Relaxed structures from a DFT study of an O vacancy near the interface of amorphous HfO2 on amorphous SiO2

They can include metastable forms and reference structures, such as a clean host or a free molecule. Learned potentials proposed many of the starting structures, and made any amorphous part.

A reaction's end (HHf40O149Si35, charge +1), relaxed in HSE06:
225
Lattice="11 0 0 0 11 0 0 0 24.3671" pbc="T T T"
O 6.967 3.687 0.08
Hf 8.011 7.362 0.136
Si 7.945 2.388 0.186
Hf 3.264 10.774 0.213
O 0.73 8.715 0.485
O 1.149 3.264 0.556
O 6.995 1.268 0.947
Hf 4.314 7.633 0.875
O 9.271 2.825 1.056
Hf 10.583 4.65 1.135
O 6.23 8.042 1.233
O 1.578 0.263 1.268
Hf 10.776 10.346 1.289
O 9.007 8.721 1.406
O 8.715 5.827 1.454
Hf 7.248 10.095 1.488
O 3.948 0.908 1.855
O 3.388 9.287 1.865
O 9.026 0.163 1.965
Hf 2.187 2.107 2.055
O 0.653 5.895 2.284
O 4.195 3.405 2.502
O 3.453 6.731 2.459
Hf 5.649 1.974 2.66
O 5.807 10.811 2.91
O 0.189 1.501 2.958
O 7.375 3.03 2.962
O 0.209 9.132 2.953
Hf 9.252 1.907 3.083
O 9.826 4.149 3.212
Hf 7.905 4.981 3.171
Hf 1.65 7.652 3.205
O 7.563 9.215 3.332
O 1.576 3.515 3.398
Hf 9.345 8.332 3.431
Hf 3.704 10.478 3.48
Hf 4.03 5.106 3.635
O 5.995 5.548 3.591
O 2.548 1.037 3.915
Hf 0.416 5.011 4.307
O 8.346 6.702 4.282
O 8.21 0.634 4.371
O 10.943 7.131 4.41
O 2.764 8.783 4.459
O 5.416 1.698 4.618
O 2.222 6.009 4.582
Hf 6.657 10.199 4.842
Hf 1.132 2.017 4.979
O 10.011 2.367 5.175
O 4.66 10.234 5.21
O 3.946 3.925 5.311
O 9.341 9.113 5.34
O 7.638 4.468 5.398
O 6.157 8.254 5.424
O 4.521 6.343 5.542
Hf 6.591 6.307 5.621
O 0.313 0.224 5.745
O 1.325 3.903 5.81
O 10.207 5.312 6.001
Hf 9.229 0.382 6.092
Hf 4.141 8.416 6.097
Hf 9.897 7.33 6.223
Hf 4.517 2.233 6.306
Hf 9.064 3.669 6.514
Hf 2.817 5.202 6.543
O 2.492 1.666 6.602
O 7.333 10.697 6.692
O 8.094 6.82 7.023
O 0.502 8.12 7.136
O 8.424 1.878 7.175
Hf 0.834 10.159 7.307
O 2.777 9.728 7.387
O 4.938 0.614 7.535
O 3.26 7.048 7.469
O 5.98 2.919 7.579
O 5.125 8.834 7.85
O 9.836 10.414 7.837
O 3.489 3.748 7.933
O 0.121 3.077 8.047
O 1.308 5.591 7.962
O 5.905 5.808 8.073
Hf 6.823 1.006 8.232
Hf 1.934 2.295 8.445
O 8.908 4.333 8.423
Hf 1.737 7.497 8.746
O 0.948 0.533 8.796
Hf 7.864 6.079 8.922
Hf 4.067 10.38 8.932
Hf 5.216 4.039 9.196
Hf 10.901 4.704 9.163
O 9.873 6.578 9.194
Hf 4.997 7.441 9.252
O 3.401 1.324 9.498
O 0.49 9.002 9.613
O 6.145 10.489 9.588
O 8.494 1.164 9.674
O 7.009 7.674 9.736
O 3.26 8.512 9.661
Hf 10.163 10.885 9.817
O 3.952 5.828 9.911
O 6.04 2.236 10.054
O 6.977 4.641 10.153
O 1.484 3.631 10.303
O 1.165 6.303 10.416
Hf 8.048 2.929 10.613
O 9.144 9.319 10.698
O 9.928 3.751 10.844
Hf 10.457 7.691 10.863
O 4.069 3.667 10.978
Hf 7.114 9.383 10.977
O 5.188 8.369 11.24
O 3.935 10.621 11.248
O 10.754 0.98 11.349
Hf 2.764 5.177 11.317
Hf 4.291 1.699 11.354
Hf 0.397 2.737 11.795
O 8.946 6.647 11.771
Si 4.215 9.312 12.152
O 7.361 10.901 12.176
O 2.408 1.919 12.333
O 7.897 2.446 12.467
O 0.418 7.622 12.56
O 5.472 1.586 12.909
O 7.263 8.186 12.927
O 2.942 8.678 12.926
O 3.435 5.883 13.033
Si 7.032 1.198 13.066
Si 8.378 7.002 13.218
O 0.786 4.054 13.269
O 5.213 9.718 13.395
Si 1.926 1.376 13.793
H 0.465 1.695 13.802
O 1.979 10.808 13.915
O 7.69 5.781 14.014
Si 0.053 7.494 14.111
Si 6.175 8.638 14.105
O 9.451 7.716 14.203
Si 2.299 9.289 14.297
Si 4.301 6.038 14.391
O 5.371 7.275 14.362
O 7.458 0.904 14.594
O 9.538 4.086 14.605
O 4.997 4.591 14.627
Si 0.114 4.502 14.683
O 0.378 6.079 14.799
O 0.948 8.613 14.839
O 2.733 2.124 14.934
Si 8.252 4.849 15.225
O 7.07 9.343 15.248
O 3.349 9.244 15.512
Si 7.665 10.803 15.735
O 7.122 3.859 15.823
O 3.512 6.341 15.788
O 0.642 3.816 16.032
Si 5.512 3.874 15.993
O 4.936 2.38 16.225
O 9.213 10.851 16.233
Si 3.403 1.926 16.399
O 8.772 5.798 16.423
O 3.179 0.43 16.89
O 0.325 1.325 16.879
O 6.817 0.184 17.044
Si 3.374 9.854 17.004
Si 4.247 6.182 17.237
Si 0.922 2.809 17.258
O 4.905 4.697 17.258
O 2.527 2.802 17.433
O 5.545 7.129 17.44
Si 10.006 0.559 17.465
O 4.801 9.625 17.648
Si 8.915 5.739 18.024
O 2.342 9.095 17.976
Si 6.164 10.25 18.166
O 9.16 1.701 18.261
O 3.193 6.58 18.388
O 8.832 4.223 18.527
O 10.257 6.496 18.479
O 7.059 8.957 18.544
O 10.348 10.46 18.596
O 0.246 3.248 18.656
Si 6.49 7.449 18.713
O 7.716 6.459 18.759
Si 9.695 3.002 19.075
Si 2.585 7.927 19.08
O 5.922 0.151 19.464
O 1.2 7.574 19.744
Si 10.666 7.187 19.877
O 5.768 7.187 20.124
Si 9.848 10.141 20.108
O 9.847 8.537 20.248
O 3.548 8.464 20.281
O 8.371 10.712 20.418
Si 6.955 0.442 20.655
O 9.552 2.868 20.684
O 7.115 2.032 20.777
O 10.458 6.127 21.089
O 10.858 10.88 21.143
Si 4.608 7.596 21.152
Si 8.233 2.826 21.622
O 3.824 6.301 21.713
O 7.684 4.295 21.986
O 6.264 10.911 22.001
O 5.33 8.461 22.338
Si 0.386 0.34 22.589
O 0.947 1.877 22.563
Si 10.634 6.582 22.637
O 0.987 7.53 22.566
O 5.117 4.25 22.684
O 2.523 4.127 22.784
Si 3.793 5.165 22.88
O 1.69 10.301 22.92
O 8.445 2.041 23.04
Si 6.086 9.716 23.032
O 9.377 7.432 23.124
Si 6.608 4.63 23.158
Si 1.909 2.808 23.497
Si 1.549 8.695 23.492
O 6.732 6.153 23.592
O 10.776 5.361 23.695
O 10.401 0.042 23.802
O 3.132 8.645 23.843
O 7.469 9.349 23.791
O 3.034 1.804 24.1
O 3.864 5.953 24.28
O 5.223 10.27 24.303

A reaction's end (HHf40O149Si35, charge +1), relaxed in HSE06:
225
Lattice="11 0 0 0 11 0 0 0 24.3671" pbc="T T T"
O 7.022 3.676 0.073
Hf 8.023 7.357 0.116
Si 7.98 2.364 0.179
Hf 3.284 10.757 0.238
O 0.763 8.688 0.485
O 1.166 3.27 0.566
O 7.024 1.25 0.94
Hf 4.318 7.6 0.893
O 9.297 2.805 1.063
Hf 10.585 4.648 1.127
O 6.232 8.022 1.211
O 1.578 0.248 1.291
Hf 10.789 10.308 1.277
O 9.019 8.709 1.395
O 8.712 5.821 1.457
Hf 7.263 10.09 1.478
O 3.954 0.891 1.881
O 3.422 9.28 1.873
O 9.05 0.142 1.968
Hf 2.194 2.099 2.075
O 0.638 5.885 2.294
O 4.186 3.381 2.517
O 3.434 6.704 2.473
Hf 5.649 1.957 2.692
O 5.822 10.804 2.922
O 0.2 1.526 2.986
O 7.378 3.01 2.966
O 0.205 9.105 2.956
Hf 9.257 1.893 3.084
O 9.816 4.139 3.215
Hf 7.894 4.964 3.167
Hf 1.641 7.63 3.232
O 7.553 9.176 3.308
O 1.603 3.527 3.421
Hf 9.338 8.303 3.422
Hf 3.702 10.465 3.501
O 5.969 5.506 3.605
Hf 3.988 5.071 3.657
O 2.547 1.027 3.941
Hf 0.388 5.001 4.32
O 8.323 6.678 4.284
O 8.201 0.609 4.36
O 10.914 7.114 4.425
O 2.754 8.773 4.472
O 5.377 1.705 4.64
O 2.193 6.003 4.605
Hf 6.667 10.149 4.838
Hf 1.12 2.009 4.996
O 9.991 2.356 5.193
O 4.674 10.201 5.215
O 3.904 3.918 5.346
O 9.297 9.092 5.33
O 7.63 4.442 5.415
O 6.151 8.223 5.441
O 4.497 6.326 5.569
Hf 6.559 6.271 5.606
O 0.293 0.203 5.731
O 1.279 3.901 5.83
O 10.178 5.308 6.027
Hf 9.211 0.379 6.082
Hf 4.132 8.397 6.129
Hf 9.846 7.314 6.236
Hf 4.469 2.224 6.338
O 2.448 1.671 6.638
Hf 9.053 3.655 6.55
Hf 2.765 5.188 6.576
O 7.313 10.68 6.691
O 8.039 6.779 7.039
O 0.465 8.084 7.145
O 8.375 1.864 7.158
Hf 0.822 10.124 7.283
O 2.77 9.733 7.365
O 4.908 0.581 7.532
O 3.183 7.041 7.474
O 5.915 2.907 7.628
O 9.81 10.389 7.808
O 5.087 8.779 7.902
O 3.425 3.736 7.965
O 1.265 5.552 8.027
O 0.047 3.07 8.062
O 5.811 5.785 8.139
Hf 6.788 0.983 8.215
Hf 1.868 2.279 8.505
O 8.818 4.277 8.488
O 0.917 0.497 8.765
Hf 1.681 7.456 8.786
Hf 7.789 6.059 8.941
Hf 4.034 10.362 8.935
Hf 5.11 4.056 9.243
Hf 10.841 4.68 9.218
O 9.799 6.546 9.223
Hf 4.906 7.397 9.334
O 3.372 1.311 9.516
O 0.438 8.986 9.596
O 6.111 10.487 9.604
O 8.456 1.17 9.653
O 3.19 8.514 9.673
O 6.935 7.63 9.803
Hf 10.107 10.865 9.773
O 3.826 5.791 9.963
O 5.986 2.236 10.084
O 6.885 4.646 10.198
O 1.374 3.569 10.348
O 1.079 6.299 10.495
Hf 8.001 2.955 10.562
O 9.073 9.312 10.65
O 9.833 3.793 10.905
Hf 10.409 7.71 10.88
Hf 7.058 9.365 10.996
O 3.968 3.634 11.085
O 10.835 0.952 11.253
O 5.11 8.37 11.294
O 3.927 10.64 11.271
Hf 4.385 1.696 11.352
Hf 2.623 5.126 11.453
H 2.044 0.784 11.823
O 8.964 6.658 11.85
Hf 0.227 2.724 11.889
Si 4.18 9.351 12.216
O 7.369 10.883 12.182
O 2.316 1.614 12.25
O 7.962 2.417 12.42
O 0.333 7.899 12.585
O 5.533 1.615 12.926
O 3.461 5.998 13.013
O 7.247 8.184 12.962
O 2.853 8.858 12.979
Si 7.088 1.198 13.061
O 1.085 4.25 13.055
Si 8.381 7.026 13.284
O 5.223 9.747 13.42
Si 1.451 1.442 13.935
O 1.45 10.83 13.953
O 7.731 5.784 14.074
Si 0.025 7.581 14.125
Si 6.188 8.686 14.148
O 9.667 4.069 14.252
O 9.422 7.755 14.293
Si 2.135 9.435 14.333
Si 4.317 6.089 14.378
Si 0.24 4.537 14.464
O 5.046 4.646 14.546
O 5.373 7.339 14.451
O 7.539 0.928 14.584
O 0.394 6.109 14.626
O 2.692 1.936 14.867
O 0.958 8.555 14.983
Si 8.395 4.708 15.094
O 7.112 9.397 15.263
O 3.268 9.559 15.456
O 7.195 3.772 15.668
Si 7.763 10.84 15.735
O 0.674 3.857 15.845
O 3.476 6.31 15.756
Si 5.577 3.887 15.884
O 4.907 2.428 16.115
O 9.326 10.886 16.191
Si 3.375 1.962 16.339
O 9.099 5.425 16.355
O 0.369 1.426 16.831
Si 3.399 9.986 17
O 7.006 0.246 17.091
O 3.142 0.564 17.092
Si 0.932 2.94 17.147
O 5.055 4.763 17.16
Si 4.196 6.148 17.209
O 2.538 2.974 17.293
Si 10.072 0.633 17.431
O 4.908 9.805 17.425
O 5.305 7.278 17.515
Si 8.95 5.69 17.939
O 2.49 9.048 17.938
Si 6.219 10.32 18.133
O 9.212 1.785 18.203
O 7.629 6.499 18.222
O 3.075 6.416 18.345
O 0.218 3.42 18.518
O 10.212 6.531 18.469
Si 6.454 7.463 18.631
O 7.012 8.978 18.565
O 10.425 10.553 18.58
O 8.765 4.3 18.719
Si 2.632 7.843 19.017
Si 9.72 3.066 19.064
O 5.938 0.197 19.443
O 1.218 7.627 19.696
Si 10.685 7.222 19.846
O 5.943 7.069 20.117
Si 9.896 10.186 20.073
O 3.682 8.324 20.166
O 9.869 8.58 20.194
O 8.413 10.752 20.352
Si 6.992 0.462 20.625
O 9.639 2.83 20.673
O 7.172 2.048 20.771
O 10.483 6.166 21.065
Si 4.733 7.511 21.098
O 10.898 10.883 21.143
Si 8.312 2.813 21.613
O 3.925 6.248 21.697
O 7.766 4.283 21.984
O 6.326 10.905 21.972
O 5.385 8.453 22.267
Si 0.421 0.328 22.594
O 0.981 1.865 22.582
Si 10.657 6.588 22.623
O 1.023 7.521 22.556
O 5.178 4.201 22.684
O 2.575 4.103 22.791
Si 3.86 5.126 22.877
O 1.725 10.287 22.931
O 8.501 2.025 23.035
Si 6.108 9.71 22.996
Si 6.67 4.605 23.141
O 9.407 7.443 23.119
Si 1.939 2.8 23.517
Si 1.587 8.677 23.492
O 6.774 6.135 23.555
O 10.786 5.362 23.683
O 10.426 0.016 23.795
O 3.166 8.617 23.85
O 7.478 9.339 23.787
O 3.048 1.795 24.142
O 3.918 5.922 24.275
O 5.23 10.278 24.251
